Relaxed structures from a DFT study of one added water molecule (whole or as two hydroxyls) in amorphous In-Ga-Zn oxide (In:Ga:Zn = 1:4:1)

They can include metastable forms and reference structures, such as a clean host or a free molecule. Learned potentials proposed many of the starting structures, and made any amorphous part.

A periodic cell (Ga48H2In12O103Zn12), relaxed in r2SCAN:
177
Lattice="12.8856 0 0 0 12.8856 0 0 0 12.8856" pbc="T T T"
In 1.815 3.392 0.083
O 9.807 4.375 0.073
O 12.261 3.036 0.228
O 7.432 3.437 0.348
Ga 2.054 7.913 0.323
O 4.667 12.175 0.281
O 4.004 4.145 0.387
Ga 6.391 0.197 0.473
Ga 9.06 2.582 0.617
O 5.867 8.436 0.618
O 8.383 0.785 0.829
Ga 1.701 10.746 0.75
O 3.65 6.756 0.917
O 5.431 1.686 1.038
O 2.976 9.338 1.046
Ga 11.383 11.692 1.047
O 12.342 0.401 1.186
Ga 10.437 6.115 1.335
O 8.228 8.986 1.346
O 0.645 7.562 1.422
O 12.743 10.512 1.415
Ga 7.416 7.26 1.608
Zn 6.517 10.05 1.616
In 3.784 0.591 1.815
O 2.127 1.971 1.831
O 1.599 4.625 1.789
O 10.927 8.012 1.818
Ga 4.444 8.232 1.812
O 6.857 11.86 1.827
O 9.857 11.291 1.936
O 2.103 12.178 1.878
Ga 11.729 3.249 2.054
Zn 3.581 5.141 2.056
O 10.108 2.406 2.155
O 11.623 5.059 2.318
O 8.821 6.09 2.329
Ga 8.535 12.495 2.257
Ga 0.827 0.618 2.436
O 5.936 6.807 2.674
Zn 9.719 9.412 2.713
Zn 0.448 5.974 2.75
In 12.661 9.038 2.932
O 5.135 9.517 2.896
O 0.039 2.376 3.241
Ga 1.701 3.376 3.223
O 6.238 3.792 3.733
O 3.527 3.965 3.653
O 4.216 1.142 3.808
O 3.001 6.894 3.888
O 8.471 0.264 3.955
Zn 9.799 1.75 3.967
O 8.668 8.33 3.976
O 1.491 9.773 4.043
O 11.194 10.014 4.014
Ga 9.189 6.618 4.053
O 0.207 7.386 4.191
O 0.834 0.088 4.262
Ga 4.945 2.725 4.419
O 1.164 4.748 4.446
Ga 6.025 6.645 4.475
Ga 2.016 8.154 4.821
In 4.864 10.012 4.812
O 3.554 11.623 4.804
O 9.264 3.381 4.917
Ga 7.548 3.888 4.899
Ga 3.023 5.322 4.941
Ga 1.726 11.453 4.862
O 11.095 0.792 4.979
O 10.595 6.069 5.048
O 7.704 5.861 5.078
Ga 4.767 0.092 5.326
Ga 12.794 1.513 5.293
O 6.168 8.297 5.433
O 6.119 11.589 5.41
Ga 7.848 12.169 5.38
O 6.108 1.43 5.56
O 4.803 5.855 5.668
Ga 12.104 7.145 5.716
Zn 8.017 8.931 5.682
Ga 10.749 10.327 5.722
O 8.867 10.643 5.699
O 11.901 3.273 5.808
O 1.507 2.46 5.858
O 3.549 8.834 5.931
Ga 10.476 4.391 5.95
O 4.226 3.294 6.153
Ga 0.616 4.179 6.25
O 11.233 8.612 6.473
O 1.174 7.923 6.576
O 7.033 3.838 6.711
O 2.323 5.116 6.72
O 1.312 11.155 6.655
O 12.436 5.727 6.839
O 8.396 0.259 6.94
In 10.529 0.444 6.914
O 3.785 0.6 6.939
Ga 2.945 2.259 6.98
Ga 8.032 5.903 7.039
Ga 5.299 4.52 7.08
O 8.586 7.687 7.119
O 11.194 11.387 7.135
Zn 6.993 1.914 7.161
In 5.081 7.757 7.162
O 12.62 0.907 7.321
O 9.502 4.892 7.505
In 2.306 9.585 7.525
Ga 1.885 6.595 7.672
O 6.311 6.123 7.763
Ga 10.214 8.114 7.891
O 4.028 10.801 8.008
Zn 0.103 11.905 8.007
O 0.176 3.744 8.252
O 3.393 7.481 8.331
O 10.384 1.968 8.436
Ga 3.438 12.487 8.422
O 6.281 9.035 8.507
Ga 12.218 2.196 8.61
Ga 12.149 5.315 8.715
Ga 8.103 12.634 8.723
O 2.765 2.373 8.84
O 5.053 4.143 8.883
O 10.973 6.819 8.948
O 9.524 9.387 9.037
O 6.43 12.052 8.976
O 7.43 1.563 9.12
Ga 5.448 10.54 9.141
O 0.88 6.248 9.183
O 1.78 12.588 9.181
Ga 7.86 8.632 9.422
O 1.927 9.398 9.564
Zn 9.524 5.698 9.67
O 7.99 6.861 9.778
O 12.505 11.149 9.832
In 9.194 2.745 9.894
In 6.248 5.622 9.898
H 11.717 7.639 9.945
O 9.387 12.278 9.906
O 4.283 0.031 10.115
Ga 1.736 1.302 10.092
Ga 3.884 3.233 10.118
H 0.28 8.247 10.118
O 11.058 4.426 10.165
Zn 3.36 8.223 10.199
Ga 6 0.856 10.288
O 12.781 1.567 10.301
In 10.612 10.644 10.403
O 8.155 4.413 10.468
O 12.274 8.272 10.504
Ga 1.672 5.697 10.722
Ga 1.091 10.535 10.724
O 3.311 4.872 10.804
O 4.945 7.177 10.841
O 4.633 10.157 10.794
O 5.335 2.457 11.045
O 7.557 9.327 11.145
O 2.558 2.18 11.451
O 6.981 0.058 11.614
O 2.338 7.183 11.562
Ga 3.936 11.741 11.574
O 9.785 1.903 11.74
O 0.609 4.693 11.732
Zn 5.762 8.757 11.654
Zn 8.952 0.032 11.797
O 2.117 11.609 11.898
Ga 11.601 4.601 12.004
O 6.026 5.085 11.968
O 10.304 9.334 12.042
In 11.795 1.201 12.124
Ga 4.295 5.864 12.165
O 10.846 12.149 12.177
Ga 8.031 4.958 12.314
O 0.887 9.426 12.272
Ga 8.677 8.626 12.438
O 11.27 6.37 12.55
Ga 5.596 3.197 12.81
O 8.169 6.791 12.778
In 12.011 8.316 12.796

A periodic cell (Ga48H2In12O103Zn12), relaxed in HSE06:
177
Lattice="12.8856 0 0 0 12.8856 0 0 0 12.8856" pbc="T T T"
In 1.824 3.398 0.083
O 9.808 4.369 0.067
O 12.255 3.033 0.218
O 7.435 3.435 0.335
Ga 2.046 7.913 0.322
O 4.653 12.189 0.278
O 4.025 4.148 0.383
Ga 6.383 0.19 0.473
Ga 9.061 2.583 0.618
O 5.871 8.446 0.616
O 8.386 0.788 0.832
Ga 1.702 10.752 0.756
O 3.66 6.759 0.911
O 5.43 1.681 1.026
O 2.966 9.337 1.043
Ga 11.395 11.7 1.052
O 12.351 0.407 1.182
Ga 10.453 6.112 1.346
O 8.234 8.973 1.342
O 0.649 7.566 1.43
O 12.759 10.526 1.43
Ga 7.429 7.253 1.61
Zn 6.528 10.037 1.638
In 3.783 0.607 1.811
O 2.132 1.977 1.826
O 1.616 4.624 1.781
O 10.942 8.015 1.813
Ga 4.442 8.248 1.785
O 6.872 11.851 1.806
O 9.869 11.301 1.938
O 2.11 12.196 1.866
Ga 11.733 3.245 2.043
Zn 3.596 5.132 2.049
O 10.112 2.411 2.152
O 11.636 5.052 2.314
O 8.84 6.097 2.331
Ga 8.538 12.496 2.251
Ga 0.832 0.625 2.436
O 5.959 6.805 2.678
Zn 9.733 9.408 2.708
Zn 0.457 5.976 2.758
In 12.673 9.044 2.934
O 5.13 9.499 2.903
O 0.048 2.381 3.229
Ga 1.704 3.383 3.213
O 6.241 3.768 3.74
O 3.525 3.965 3.658
O 4.224 1.138 3.801
O 2.989 6.901 3.914
O 8.471 0.254 3.951
Zn 9.784 1.759 3.964
O 8.673 8.327 3.973
O 11.204 10.005 4.013
Ga 9.185 6.619 4.056
O 1.486 9.778 4.057
O 0.202 7.4 4.2
O 0.829 0.093 4.264
Ga 4.944 2.718 4.428
O 1.167 4.743 4.44
Ga 6.021 6.659 4.477
Ga 2.011 8.164 4.836
In 4.851 10.018 4.804
O 3.547 11.624 4.811
O 9.249 3.39 4.916
Ga 7.537 3.9 4.91
Ga 3.019 5.323 4.939
Ga 1.72 11.459 4.874
O 11.087 0.822 4.992
O 10.59 6.07 5.049
O 7.699 5.868 5.081
Ga 4.759 0.089 5.328
Ga 12.79 1.524 5.298
O 6.159 8.303 5.434
O 6.113 11.585 5.392
Ga 7.841 12.169 5.379
O 6.095 1.417 5.569
O 4.808 5.852 5.661
Ga 12.092 7.147 5.711
Zn 8.013 8.937 5.671
Ga 10.745 10.327 5.713
O 8.867 10.648 5.684
O 11.896 3.294 5.801
O 1.493 2.463 5.878
Ga 10.461 4.392 5.941
O 3.559 8.851 5.941
O 4.226 3.292 6.159
Ga 0.61 4.188 6.246
O 11.226 8.613 6.469
O 1.192 7.941 6.588
O 7.019 3.83 6.712
O 2.317 5.125 6.709
O 1.316 11.155 6.665
O 12.459 5.749 6.841
O 8.397 0.243 6.949
In 10.524 0.448 6.912
O 3.771 0.601 6.943
Ga 2.941 2.262 6.982
Ga 8.027 5.933 7.037
Ga 5.297 4.527 7.076
O 8.588 7.706 7.118
O 11.191 11.401 7.111
Zn 6.993 1.91 7.161
In 5.082 7.766 7.161
O 12.594 0.917 7.332
O 9.485 4.909 7.485
In 2.312 9.592 7.529
Ga 1.886 6.599 7.667
O 6.308 6.131 7.751
Ga 10.217 8.122 7.893
O 4.018 10.811 8.027
Zn 0.097 11.91 8.01
O 0.154 3.745 8.242
O 3.402 7.476 8.321
O 10.362 1.965 8.449
Ga 3.426 12.495 8.431
O 6.277 9.037 8.513
Ga 12.193 2.206 8.616
Ga 12.162 5.325 8.715
Ga 8.099 12.63 8.732
O 2.771 2.388 8.842
O 5.05 4.171 8.883
O 10.976 6.821 8.934
O 9.527 9.38 9.046
O 6.432 12.046 8.989
O 7.425 1.551 9.128
Ga 5.443 10.542 9.145
O 0.9 6.232 9.185
O 1.772 12.621 9.179
Ga 7.862 8.621 9.415
Zn 9.53 5.675 9.634
O 1.933 9.395 9.559
O 7.99 6.845 9.746
O 12.499 11.117 9.836
In 9.171 2.719 9.91
In 6.251 5.628 9.89
H 11.72 7.628 9.939
O 9.373 12.257 9.918
O 4.282 0.019 10.12
Ga 1.723 1.33 10.085
Ga 3.889 3.247 10.114
H 0.288 8.197 10.124
O 11.078 4.441 10.164
Zn 3.359 8.205 10.19
Ga 5.992 0.844 10.295
O 12.769 1.577 10.304
In 10.607 10.641 10.411
O 8.172 4.404 10.461
O 12.286 8.232 10.509
Ga 1.675 5.696 10.736
Ga 1.076 10.495 10.733
O 3.311 4.873 10.818
O 4.948 7.166 10.844
O 4.643 10.158 10.799
O 5.327 2.451 11.036
O 7.567 9.296 11.141
O 2.542 2.195 11.448
O 6.979 0.062 11.621
O 2.33 7.188 11.564
Zn 5.766 8.751 11.649
Ga 3.929 11.731 11.577
O 9.787 1.897 11.741
Zn 8.953 0.029 11.808
O 0.616 4.697 11.751
O 6.037 5.077 11.944
O 2.116 11.569 11.895
Ga 11.604 4.6 12.001
O 10.308 9.319 12.032
In 11.793 1.202 12.126
Ga 4.311 5.855 12.165
O 10.858 12.152 12.183
Ga 8.04 4.952 12.304
O 0.862 9.41 12.284
Ga 8.682 8.612 12.438
O 11.273 6.362 12.565
Ga 5.604 3.19 12.798
O 8.164 6.782 12.779
In 12.004 8.3 12.798

A periodic cell (Ga48H2In12O103Zn12), relaxed in r2SCAN:
177
Lattice="12.8856 0 0 0 12.8856 0 0 0 12.8856" pbc="T T T"
In 1.814 3.378 0.131
O 9.714 4.389 0.128
O 12.215 3.079 0.229
O 7.397 3.307 0.283
Ga 1.941 7.842 0.264
O 4.628 12.098 0.329
O 3.939 4.034 0.389
Ga 6.386 0.133 0.473
Ga 9.084 2.536 0.58
O 5.766 8.404 0.677
O 8.478 0.707 0.803
Ga 1.816 10.776 0.923
O 5.431 1.625 1.026
O 3.613 6.673 0.965
Ga 11.482 11.694 1.041
O 2.842 9.236 1.065
Ga 10.208 5.947 1.202
O 12.398 0.401 1.253
O 8.132 9.073 1.263
O 12.827 10.411 1.293
O 0.534 7.53 1.43
O 10.588 7.783 1.514
Zn 6.337 10.064 1.601
Ga 7.369 7.325 1.689
O 1.595 4.638 1.815
O 6.908 11.821 1.812
In 3.815 0.608 1.899
O 2.187 2.008 1.948
Ga 4.378 8.092 1.935
O 10.016 11.23 2.027
O 2.134 12.209 1.994
O 10.109 2.411 2.133
Ga 11.708 3.288 2.053
Zn 3.622 5.061 2.063
O 11.581 5.106 2.181
Ga 8.614 12.407 2.224
O 8.652 5.96 2.318
Ga 0.868 0.713 2.493
Zn 9.635 9.247 2.567
O 5.854 6.811 2.721
Zn 0.397 5.967 2.757
O 4.97 9.539 2.891
In 12.771 9.098 2.977
O 0.026 2.46 3.234
Ga 1.722 3.421 3.262
O 3.564 3.986 3.718
O 8.312 8.206 3.742
O 6.274 3.743 3.779
O 8.498 0.24 3.91
O 4.247 1.142 3.881
Zn 9.774 1.756 3.916
O 3.108 6.965 3.913
Ga 9.149 6.611 3.963
O 10.966 9.031 3.977
O 1.582 9.795 4.067
O 0.328 7.394 4.205
O 1.004 0.321 4.33
Ga 4.984 2.716 4.516
O 1.192 4.798 4.453
Ga 6.09 6.733 4.518
O 12.216 11.248 4.647
H 11.87 12.163 4.557
In 4.813 10.056 4.818
O 11.135 0.825 4.924
O 9.312 3.403 4.857
Ga 7.598 3.931 4.922
O 10.605 6.112 4.899
Ga 2.074 8.167 4.874
Ga 1.558 11.502 4.938
Ga 3.076 5.38 4.958
O 3.466 11.645 4.968
O 7.739 5.883 5.117
Ga 12.835 1.622 5.322
Ga 7.863 12.141 5.334
Ga 4.726 0.086 5.421
Ga 10.878 10.23 5.445
O 8.999 10.637 5.448
O 6.128 11.588 5.393
O 6.202 8.376 5.462
Zn 8.088 8.945 5.545
O 6.091 1.402 5.641
Ga 12.013 7.241 5.59
O 4.873 5.905 5.711
O 11.946 3.324 5.776
Ga 10.519 4.446 5.859
O 1.519 2.557 5.995
O 3.614 8.851 6.003
O 4.285 3.342 6.261
Ga 0.631 4.298 6.268
O 11.379 8.725 6.547
O 1.267 8.007 6.625
O 7.107 3.828 6.725
O 2.336 5.194 6.717
In 10.466 0.549 6.843
O 12.399 5.849 6.761
O 1.29 11.243 6.768
O 8.395 0.177 6.939
O 8.758 7.798 7.019
O 3.798 0.679 7.069
Ga 2.966 2.333 7.072
Ga 5.439 4.618 7.054
Ga 8.225 6.023 7.075
Zn 6.935 1.947 7.229
In 5.165 7.808 7.202
O 11.012 11.395 7.209
O 12.534 0.921 7.276
O 9.655 4.956 7.414
In 2.343 9.664 7.517
Ga 1.943 6.671 7.705
O 6.498 6.213 7.773
H 10.375 10.933 7.785
Ga 10.326 8.189 7.952
O 4.065 10.876 8.017
Zn 0.118 11.99 8.125
O 0.105 3.868 8.216
O 10.284 2.081 8.324
O 3.533 7.359 8.382
Ga 12.126 2.314 8.488
O 6.346 9.126 8.522
Ga 3.38 12.506 8.496
Ga 12.063 5.468 8.634
Ga 8.092 12.754 8.766
O 5.24 4.293 8.87
O 9.572 9.6 8.941
O 2.768 2.448 9
O 6.424 12.121 9.046
O 7.398 1.632 9.15
O 11.05 6.973 9.081
O 0.89 6.276 9.168
Ga 5.449 10.589 9.181
O 1.716 12.684 9.204
Ga 7.937 8.801 9.432
O 2.145 9.425 9.551
O 8.203 7.044 9.792
O 12.513 10.901 9.785
In 9.314 2.982 9.897
Ga 4.087 3.388 9.93
In 6.462 5.772 9.917
O 9.406 12.358 9.915
Ga 1.61 1.372 10.14
O 12.625 1.586 10.109
O 11.044 4.416 10.154
Zn 3.476 8.182 10.183
O 4.207 12.848 10.213
Ga 5.946 0.802 10.3
Zn 9.835 6.162 10.418
O 8.22 4.598 10.544
In 10.599 10.745 10.5
Ga 1.679 5.686 10.668
Ga 1.031 10.201 10.737
O 3.257 4.731 10.835
O 5.076 7.164 10.842
O 4.683 10.131 10.83
O 5.173 2.38 11.04
O 7.574 9.413 11.17
O 6.986 0.104 11.63
O 2.568 7.037 11.594
Ga 3.858 11.635 11.63
O 9.88 1.97 11.721
Zn 5.807 8.763 11.716
Zn 8.998 0.17 11.763
O 0.65 4.756 11.791
O 1.651 1.613 11.937
Ga 11.669 4.526 11.95
O 0.667 8.854 11.945
O 10.309 9.216 11.89
O 5.949 5.012 11.973
O 2.058 11.249 11.974
In 12.061 1.216 12.113
Ga 4.245 5.878 12.136
O 11.048 6.301 12.162
O 10.974 12.175 12.176
Ga 7.905 4.923 12.394
Ga 8.666 8.603 12.431
Ga 5.543 3.14 12.787
O 8.077 6.79 12.797
In 11.87 8.129 12.821

A periodic cell (Ga48H2In12O103Zn12), relaxed in HSE06:
177
Lattice="12.8856 0 0 0 12.8856 0 0 0 12.8856" pbc="T T T"
In 1.828 3.378 0.13
O 9.694 4.392 0.131
O 12.196 3.078 0.211
O 7.387 3.309 0.28
Ga 1.932 7.853 0.264
O 4.617 12.11 0.328
O 3.942 4.038 0.378
Ga 6.372 0.13 0.472
Ga 9.072 2.539 0.585
O 5.768 8.417 0.674
O 8.477 0.713 0.804
Ga 1.824 10.791 0.922
O 5.419 1.623 1.013
O 3.624 6.678 0.961
Ga 11.492 11.698 1.039
O 2.83 9.237 1.077
O 12.407 0.404 1.244
Ga 10.198 5.933 1.197
O 8.129 9.058 1.272
O 12.845 10.43 1.309
O 0.524 7.541 1.428
O 10.562 7.769 1.471
Zn 6.348 10.059 1.626
Ga 7.371 7.316 1.682
O 1.598 4.635 1.803
O 6.917 11.821 1.794
In 3.812 0.623 1.898
O 2.19 2.013 1.949
Ga 4.385 8.105 1.915
Ga 11.705 3.284 2.037
O 10.017 11.238 2.007
O 2.141 12.228 1.984
O 10.107 2.414 2.13
Zn 3.622 5.057 2.054
O 11.58 5.101 2.164
Ga 8.614 12.41 2.215
O 8.649 5.964 2.32
Ga 0.869 0.722 2.492
Zn 9.65 9.24 2.559
O 5.866 6.829 2.725
Zn 0.391 5.966 2.753
O 4.968 9.532 2.902
In 12.807 9.1 2.971
O 0.027 2.463 3.213
Ga 1.716 3.426 3.25
O 3.555 3.988 3.717
O 6.268 3.73 3.783
O 8.344 8.211 3.758
O 8.507 0.223 3.907
O 4.257 1.139 3.874
Zn 9.771 1.755 3.917
O 3.101 6.967 3.943
O 11.004 9.061 3.947
Ga 9.137 6.602 3.964
O 1.578 9.801 4.089
O 0.333 7.4 4.207
O 0.992 0.325 4.331
O 1.189 4.79 4.445
Ga 4.979 2.713 4.522
Ga 6.079 6.741 4.521
H 11.873 12.183 4.599
O 12.215 11.272 4.688
O 9.296 3.407 4.846
In 4.809 10.064 4.817
Ga 7.586 3.936 4.922
O 10.601 6.106 4.887
Ga 2.076 8.174 4.892
O 11.126 0.838 4.954
Ga 3.07 5.376 4.955
Ga 1.557 11.512 4.954
O 3.468 11.649 4.974
O 7.729 5.886 5.114
Ga 12.828 1.624 5.338
Ga 7.87 12.133 5.335
Ga 4.726 0.088 5.418
Ga 10.881 10.228 5.435
O 6.131 11.588 5.376
O 6.199 8.378 5.465
O 9.007 10.633 5.452
O 6.077 1.402 5.649
Ga 12.003 7.233 5.571
Zn 8.091 8.941 5.553
O 4.874 5.903 5.71
O 11.943 3.334 5.76
Ga 10.507 4.439 5.842
O 1.506 2.556 6.016
O 3.628 8.869 6.016
O 4.277 3.343 6.262
Ga 0.625 4.3 6.257
O 11.361 8.712 6.525
O 1.289 8.019 6.638
O 7.094 3.827 6.718
O 2.326 5.2 6.704
O 12.41 5.859 6.75
O 1.302 11.243 6.782
O 8.401 0.162 6.945
In 10.466 0.538 6.864
Ga 5.433 4.622 7.05
O 8.757 7.796 7.027
O 3.79 0.681 7.07
Ga 2.963 2.334 7.074
Ga 8.217 6.027 7.068
Zn 6.936 1.95 7.229
In 5.175 7.813 7.204
O 11.005 11.395 7.226
O 12.519 0.926 7.294
O 9.643 4.958 7.385
In 2.354 9.671 7.523
Ga 1.954 6.672 7.702
O 6.497 6.215 7.77
H 10.373 10.93 7.796
Ga 10.328 8.186 7.946
O 4.059 10.882 8.041
Zn 0.128 11.991 8.136
O 0.079 3.868 8.202
O 10.277 2.065 8.351
O 3.546 7.357 8.371
Ga 12.115 2.315 8.505
O 6.349 9.124 8.533
Ga 3.384 12.516 8.503
Ga 12.078 5.476 8.616
Ga 8.089 12.751 8.773
O 5.238 4.306 8.866
O 2.774 2.458 9.002
O 9.58 9.58 8.953
O 7.39 1.619 9.149
O 11.05 6.959 9.063
O 6.429 12.112 9.057
O 0.906 6.259 9.163
Ga 5.452 10.588 9.186
O 1.724 12.706 9.209
Ga 7.942 8.787 9.439
O 2.137 9.412 9.547
O 8.196 7.029 9.79
O 12.515 10.9 9.804
In 9.323 2.981 9.916
Ga 4.092 3.399 9.928
In 6.46 5.769 9.913
O 9.39 12.328 9.927
Ga 1.616 1.388 10.145
O 12.632 1.602 10.127
O 11.045 4.403 10.154
Zn 3.473 8.167 10.176
O 4.215 12.846 10.215
Ga 5.948 0.801 10.302
Zn 9.837 6.144 10.399
O 8.216 4.586 10.54
In 10.604 10.74 10.504
Ga 1.685 5.686 10.673
Ga 1.033 10.186 10.74
O 3.267 4.745 10.828
O 5.075 7.156 10.844
O 4.689 10.133 10.832
O 5.173 2.384 11.029
O 7.587 9.388 11.177
O 6.979 0.109 11.636
O 2.558 7.039 11.601
Ga 3.865 11.633 11.629
O 9.869 1.969 11.725
Zn 5.813 8.757 11.709
Zn 8.991 0.168 11.767
O 0.663 4.742 11.787
O 1.673 1.635 11.933
Ga 11.685 4.524 11.936
O 10.314 9.216 11.891
O 5.95 5.011 11.96
O 0.653 8.852 11.955
O 2.069 11.231 11.971
In 12.044 1.217 12.113
Ga 4.25 5.879 12.133
O 11.057 6.286 12.147
O 10.987 12.178 12.174
Ga 7.898 4.919 12.387
Ga 8.677 8.595 12.446
Ga 5.54 3.137 12.776
O 8.071 6.784 12.798
In 11.862 8.105 12.807
